Relaxed structures from a DFT study of NO adsorbed on Mo(110) precovered with 10.7 O per nm²

They can include metastable forms and reference structures, such as a clean host or a free molecule. Learned potentials proposed many of the starting structures, and made any amorphous part.

A slab (Mo64NO13), relaxed in rev-vdW-DF2 with the first 32 atoms held:
78
Lattice="10.9074 0 0 -3.6358 10.2836 0 0 0 22.5" pbc="T T F"
Mo 0 0 6
Mo 2.727 0 6
Mo 5.454 0 6
Mo 8.181 0 6
Mo -0.909 2.571 6
Mo 1.818 2.571 6
Mo 4.545 2.571 6
Mo 7.272 2.571 6
Mo -1.818 5.142 6
Mo 0.909 5.142 6
Mo 3.636 5.142 6
Mo 6.363 5.142 6
Mo -2.727 7.713 6
Mo 0 7.713 6
Mo 2.727 7.713 6
Mo 5.454 7.713 6
Mo 0.909 1.285 8.226
Mo 3.636 1.285 8.226
Mo 6.363 1.285 8.226
Mo 9.089 1.285 8.226
Mo 0 3.856 8.226
Mo 2.727 3.856 8.226
Mo 5.454 3.856 8.226
Mo 8.181 3.856 8.226
Mo -0.909 6.427 8.226
Mo 1.818 6.427 8.226
Mo 4.545 6.427 8.226
Mo 7.272 6.427 8.226
Mo -1.818 8.998 8.226
Mo 0.909 8.998 8.226
Mo 3.636 8.998 8.226
Mo 6.363 8.998 8.226
Mo -0.867 2.551 10.421
Mo 6.424 5.148 10.449
Mo 4.512 10.265 10.431
Mo 5.427 0.014 10.539
Mo 10.897 0.009 10.495
Mo 7.31 2.524 10.466
Mo 1.858 2.553 10.462
Mo 4.605 2.551 10.452
Mo -1.763 5.104 10.484
Mo 0.961 5.137 10.451
Mo 3.698 5.131 10.477
Mo -2.716 7.705 10.457
Mo 0.006 7.698 10.474
Mo 2.717 7.705 10.462
Mo 5.472 7.701 10.467
Mo -0.93 10.281 10.476
Mo 3.015 3.799 12.622
Mo 3.373 1.128 12.733
Mo 8.823 1.072 12.682
Mo 8.425 3.759 12.657
Mo 0.418 3.963 12.675
Mo 5.846 3.952 12.656
Mo -0.784 6.377 12.735
Mo 1.99 6.389 12.722
Mo 4.659 6.383 12.742
Mo 7.443 6.382 12.722
Mo -1.873 8.891 12.694
Mo 0.869 8.887 12.747
Mo 3.588 8.867 12.666
Mo 6.323 8.882 12.659
Mo 0.632 1.266 12.774
Mo 6.014 1.36 12.932
N -0.88 2.534 13.487
O 4.537 2.671 13.638
O 7.395 0.299 13.84
O 1.94 0.292 13.884
O 8.73 5.34 13.867
O 3.307 5.375 13.878
O 0.586 5.467 13.938
O 6.033 5.478 13.928
O -0.551 7.988 13.923
O 2.207 8.001 13.943
O 4.95 8.041 13.892
O 7.617 8.044 13.918
O 4.684 0.197 13.964
O 10.205 1.543 14.457

A slab (Mo64NO13), relaxed in rev-vdW-DF2 with the first 32 atoms held:
78
Lattice="10.9074 0 0 -3.6358 10.2836 0 0 0 22.5" pbc="T T F"
Mo 0 0 6
Mo 2.727 0 6
Mo 5.454 0 6
Mo 8.181 0 6
Mo -0.909 2.571 6
Mo 1.818 2.571 6
Mo 4.545 2.571 6
Mo 7.272 2.571 6
Mo -1.818 5.142 6
Mo 0.909 5.142 6
Mo 3.636 5.142 6
Mo 6.363 5.142 6
Mo -2.727 7.713 6
Mo 0 7.713 6
Mo 2.727 7.713 6
Mo 5.454 7.713 6
Mo 0.909 1.285 8.226
Mo 3.636 1.285 8.226
Mo 6.363 1.285 8.226
Mo 9.089 1.285 8.226
Mo 0 3.856 8.226
Mo 2.727 3.856 8.226
Mo 5.454 3.856 8.226
Mo 8.181 3.856 8.226
Mo -0.909 6.427 8.226
Mo 1.818 6.427 8.226
Mo 4.545 6.427 8.226
Mo 7.272 6.427 8.226
Mo -1.818 8.998 8.226
Mo 0.909 8.998 8.226
Mo 3.636 8.998 8.226
Mo 6.363 8.998 8.226
Mo 4.586 2.555 10.416
Mo -0.913 10.255 10.448
Mo 5.458 0.005 10.504
Mo 8.174 0 10.471
Mo 1.861 2.518 10.457
Mo -0.888 2.556 10.46
Mo 7.292 2.568 10.464
Mo -1.769 5.135 10.475
Mo 0.963 5.095 10.486
Mo 3.68 5.1 10.491
Mo 6.391 5.153 10.451
Mo -2.719 7.702 10.463
Mo 0.026 7.689 10.472
Mo 2.749 7.691 10.469
Mo 5.456 7.716 10.486
Mo 7.267 10.272 10.486
Mo 2.933 3.695 12.645
Mo 8.371 3.895 12.647
Mo 3.489 1.037 12.74
Mo 0.89 1.163 12.664
Mo 6.252 1.296 12.719
Mo 9.037 1.296 12.731
Mo 0.23 3.734 12.741
Mo 5.832 4.041 12.707
Mo -0.76 6.327 12.734
Mo 1.958 6.298 12.734
Mo 4.667 6.433 12.737
Mo 7.435 6.454 12.723
Mo 0.914 8.815 12.652
Mo -1.803 8.851 12.717
Mo 6.382 8.946 12.735
Mo 3.605 8.956 12.728
N 4.672 2.517 13.448
O 7.582 0.371 13.839
O 3.29 5.283 13.837
O 2.142 0.227 13.94
O 10.382 0.345 13.869
O 9.629 2.919 13.861
O 0.577 5.341 13.911
O 8.723 5.459 13.901
O -0.46 7.966 13.909
O 2.223 7.983 13.894
O 4.95 8.06 13.917
O 6.025 5.544 13.953
O 7.697 8.043 13.962
O 4.948 1.549 14.425

A slab (Mo64NO13), relaxed in rev-vdW-DF2 with the first 32 atoms held:
78
Lattice="10.9074 0 0 -3.6358 10.2836 0 0 0 22.5" pbc="T T F"
Mo 0 0 6
Mo 2.727 0 6
Mo 5.454 0 6
Mo 8.181 0 6
Mo -0.909 2.571 6
Mo 1.818 2.571 6
Mo 4.545 2.571 6
Mo 7.272 2.571 6
Mo -1.818 5.142 6
Mo 0.909 5.142 6
Mo 3.636 5.142 6
Mo 6.363 5.142 6
Mo -2.727 7.713 6
Mo 0 7.713 6
Mo 2.727 7.713 6
Mo 5.454 7.713 6
Mo 0.909 1.285 8.226
Mo 3.636 1.285 8.226
Mo 6.363 1.285 8.226
Mo 9.089 1.285 8.226
Mo 0 3.856 8.226
Mo 2.727 3.856 8.226
Mo 5.454 3.856 8.226
Mo 8.181 3.856 8.226
Mo -0.909 6.427 8.226
Mo 1.818 6.427 8.226
Mo 4.545 6.427 8.226
Mo 7.272 6.427 8.226
Mo -1.818 8.998 8.226
Mo 0.909 8.998 8.226
Mo 3.636 8.998 8.226
Mo 6.363 8.998 8.226
Mo 4.617 2.544 10.445
Mo -0.844 2.578 10.434
Mo 2.731 7.701 10.44
Mo 8.143 0.009 10.472
Mo 10.866 0.016 10.509
Mo 1.876 2.54 10.475
Mo 7.332 2.536 10.487
Mo -1.744 5.146 10.45
Mo 0.989 5.148 10.451
Mo 3.712 5.12 10.477
Mo 6.433 5.144 10.461
Mo -2.723 7.712 10.457
Mo 0.01 7.712 10.471
Mo 5.466 7.705 10.475
Mo -0.949 10.282 10.454
Mo 1.788 10.282 10.498
Mo 3.084 3.756 12.64
Mo 5.885 3.874 12.645
Mo 3.358 1.084 12.714
Mo 8.585 3.866 12.666
Mo 0.442 3.954 12.668
Mo 4.671 6.342 12.745
Mo -0.772 6.369 12.722
Mo 1.999 6.373 12.723
Mo 7.417 6.36 12.731
Mo 3.552 8.849 12.664
Mo -1.91 8.87 12.689
Mo 0.838 8.877 12.665
Mo 6.291 8.894 12.674
Mo 0.596 1.236 12.785
Mo 8.72 1.163 12.807
Mo 5.983 1.244 12.88
N -0.838 2.522 13.498
O 4.526 2.483 13.655
O 7.251 2.719 13.743
O 7.316 0.178 13.872
O 1.974 0.275 13.868
O 3.296 5.339 13.878
O 6.028 5.435 13.929
O 8.753 5.446 13.919
O 0.596 5.456 13.933
O -0.53 8.033 13.894
O 2.145 8.027 13.914
O 4.924 8.014 13.883
O 7.588 8.022 13.913
O 10.192 1.568 14.508

A slab (Mo64NO13), relaxed in rev-vdW-DF2 with the first 32 atoms held:
78
Lattice="10.9074 0 0 -3.6358 10.2836 0 0 0 22.5" pbc="T T F"
Mo 0 0 6
Mo 2.727 0 6
Mo 5.454 0 6
Mo 8.181 0 6
Mo -0.909 2.571 6
Mo 1.818 2.571 6
Mo 4.545 2.571 6
Mo 7.272 2.571 6
Mo -1.818 5.142 6
Mo 0.909 5.142 6
Mo 3.636 5.142 6
Mo 6.363 5.142 6
Mo -2.727 7.713 6
Mo 0 7.713 6
Mo 2.727 7.713 6
Mo 5.454 7.713 6
Mo 0.909 1.285 8.226
Mo 3.636 1.285 8.226
Mo 6.363 1.285 8.226
Mo 9.089 1.285 8.226
Mo 0 3.856 8.226
Mo 2.727 3.856 8.226
Mo 5.454 3.856 8.226
Mo 8.181 3.856 8.226
Mo -0.909 6.427 8.226
Mo 1.818 6.427 8.226
Mo 4.545 6.427 8.226
Mo 7.272 6.427 8.226
Mo -1.818 8.998 8.226
Mo 0.909 8.998 8.226
Mo 3.636 8.998 8.226
Mo 6.363 8.998 8.226
Mo 4.527 2.545 10.401
Mo 0.003 0.002 10.463
Mo 1.794 2.557 10.452
Mo 7.275 2.579 10.475
Mo 9.995 2.56 10.471
Mo -1.803 5.133 10.496
Mo 0.957 5.104 10.473
Mo 3.677 5.101 10.451
Mo 6.364 5.147 10.477
Mo -2.684 7.717 10.454
Mo 0.066 7.691 10.484
Mo 2.791 7.675 10.485
Mo 5.501 7.693 10.502
Mo -0.886 10.27 10.457
Mo 1.85 10.274 10.482
Mo 4.563 10.276 10.469
Mo 3.625 1.166 12.633
Mo 5.304 3.728 12.61
Mo 0.917 1.187 12.701
Mo 6.305 1.222 12.664
Mo 9.046 1.25 12.737
Mo 2.667 3.613 12.698
Mo -0.041 3.826 12.745
Mo 8.15 3.84 12.701
Mo 2.139 6.337 12.714
Mo -0.685 6.424 12.655
Mo 1.046 8.881 12.731
Mo 3.764 8.931 12.726
Mo -1.679 8.966 12.713
Mo 6.517 9.022 12.719
Mo 4.855 6.511 12.815
Mo 7.608 6.521 12.765
O 3.764 5.002 13.68
N 6.671 4.675 13.75
O 0.6 5.451 13.824
O 2.284 0.321 13.894
O 4.945 0.291 13.858
O 7.617 0.333 13.881
O 10.393 0.358 13.928
O 1.31 2.832 13.905
O 9.427 2.939 13.88
O -0.374 7.992 13.901
O 2.376 7.953 13.917
O 7.864 8.12 13.939
O 5.113 8.109 13.954
O 6.346 5.901 14.306

A slab (Mo64NO13), relaxed in rev-vdW-DF2 with the first 32 atoms held:
78
Lattice="10.9074 0 0 -3.6358 10.2836 0 0 0 22.5" pbc="T T F"
Mo 0 0 6
Mo 2.727 0 6
Mo 5.454 0 6
Mo 8.181 0 6
Mo -0.909 2.571 6
Mo 1.818 2.571 6
Mo 4.545 2.571 6
Mo 7.272 2.571 6
Mo -1.818 5.142 6
Mo 0.909 5.142 6
Mo 3.636 5.142 6
Mo 6.363 5.142 6
Mo -2.727 7.713 6
Mo 0 7.713 6
Mo 2.727 7.713 6
Mo 5.454 7.713 6
Mo 0.909 1.285 8.226
Mo 3.636 1.285 8.226
Mo 6.363 1.285 8.226
Mo 9.089 1.285 8.226
Mo 0 3.856 8.226
Mo 2.727 3.856 8.226
Mo 5.454 3.856 8.226
Mo 8.181 3.856 8.226
Mo -0.909 6.427 8.226
Mo 1.818 6.427 8.226
Mo 4.545 6.427 8.226
Mo 7.272 6.427 8.226
Mo -1.818 8.998 8.226
Mo 0.909 8.998 8.226
Mo 3.636 8.998 8.226
Mo 6.363 8.998 8.226
Mo -0.861 2.573 10.392
Mo -1.745 5.141 10.414
Mo 0.979 5.138 10.445
Mo 2.695 -0.001 10.48
Mo 5.413 0.006 10.548
Mo 10.865 0.019 10.503
Mo 4.614 2.537 10.462
Mo 7.33 2.538 10.479
Mo 1.851 2.556 10.49
Mo 3.706 5.123 10.474
Mo 6.438 5.149 10.452
Mo -2.726 7.71 10.459
Mo 0 7.699 10.477
Mo 2.724 7.702 10.454
Mo 5.468 7.702 10.487
Mo 4.5 10.282 10.468
Mo 3.043 3.795 12.62
Mo 5.848 3.879 12.624
Mo 8.54 3.85 12.571
Mo 0.625 1.251 12.741
Mo 0.34 4.032 12.69
Mo 4.685 6.319 12.743
Mo 7.477 6.324 12.735
Mo -0.797 6.414 12.665
Mo 2.008 6.394 12.714
Mo 3.581 8.832 12.7
Mo -1.916 8.903 12.703
Mo 0.868 8.878 12.74
Mo 6.299 8.87 12.668
Mo 3.334 1.14 12.769
Mo 8.684 1.095 12.777
Mo 5.971 1.246 13.015
N -0.874 2.513 13.374
O 4.472 2.642 13.668
O 7.246 2.724 13.711
O 7.361 0.146 13.938
O 1.912 0.283 13.89
O 3.299 5.373 13.89
O 6.096 5.432 13.919
O 0.554 5.53 13.921
O -0.587 7.977 13.898
O 4.954 7.983 13.89
O 7.614 7.961 13.899
O 4.63 0.157 14.012
O 2.197 7.987 13.955
O 10.194 1.599 14.428

A slab (Mo64O12), relaxed in rev-vdW-DF2 with the first 32 atoms held:
76
Lattice="10.9074 0 0 -3.6358 10.2836 0 0 0 22.5" pbc="T T F"
Mo 0 0 6
Mo 2.727 0 6
Mo 5.454 0 6
Mo 8.181 0 6
Mo -0.909 2.571 6
Mo 1.818 2.571 6
Mo 4.545 2.571 6
Mo 7.272 2.571 6
Mo -1.818 5.142 6
Mo 0.909 5.142 6
Mo 3.636 5.142 6
Mo 6.363 5.142 6
Mo -2.727 7.713 6
Mo 0 7.713 6
Mo 2.727 7.713 6
Mo 5.454 7.713 6
Mo 0.909 1.285 8.226
Mo 3.636 1.285 8.226
Mo 6.363 1.285 8.226
Mo 9.089 1.285 8.226
Mo 0 3.856 8.226
Mo 2.727 3.856 8.226
Mo 5.454 3.856 8.226
Mo 8.181 3.856 8.226
Mo -0.909 6.427 8.226
Mo 1.818 6.427 8.226
Mo 4.545 6.427 8.226
Mo 7.272 6.427 8.226
Mo -1.818 8.998 8.226
Mo 0.909 8.998 8.226
Mo 3.636 8.998 8.226
Mo 6.363 8.998 8.226
Mo 1.854 2.543 10.445
Mo 4.571 2.556 10.41
Mo -0.884 2.549 10.464
Mo 7.285 2.545 10.457
Mo -1.797 5.119 10.49
Mo 0.946 5.106 10.481
Mo 3.659 5.111 10.488
Mo 6.373 5.123 10.474
Mo -2.713 7.701 10.483
Mo 0.021 7.701 10.482
Mo 2.755 7.695 10.476
Mo 5.464 7.707 10.489
Mo -3.621 10.277 10.49
Mo -0.88 10.277 10.463
Mo 1.843 10.274 10.469
Mo 4.571 10.264 10.46
Mo 6.343 1.289 12.584
Mo 2.895 3.756 12.644
Mo 8.3 3.859 12.65
Mo 0.957 1.186 12.659
Mo 3.66 1.236 12.668
Mo 9.088 1.295 12.741
Mo 0.193 3.734 12.723
Mo 5.629 3.831 12.665
Mo -0.777 6.339 12.728
Mo 1.94 6.35 12.732
Mo 4.678 6.416 12.732
Mo 7.387 6.415 12.737
Mo -1.776 8.897 12.725
Mo 0.929 8.863 12.656
Mo 6.404 8.951 12.74
Mo 3.624 8.989 12.753
O 3.284 5.311 13.843
O 2.336 0.319 13.86
O 7.596 0.417 13.862
O 10.454 0.362 13.873
O 9.614 2.935 13.861
O 0.561 5.366 13.889
O 5.993 5.388 13.888
O 8.7 5.435 13.885
O -0.445 7.987 13.9
O 2.237 8.02 13.903
O 7.724 8.026 13.942
O 4.968 8.05 13.919
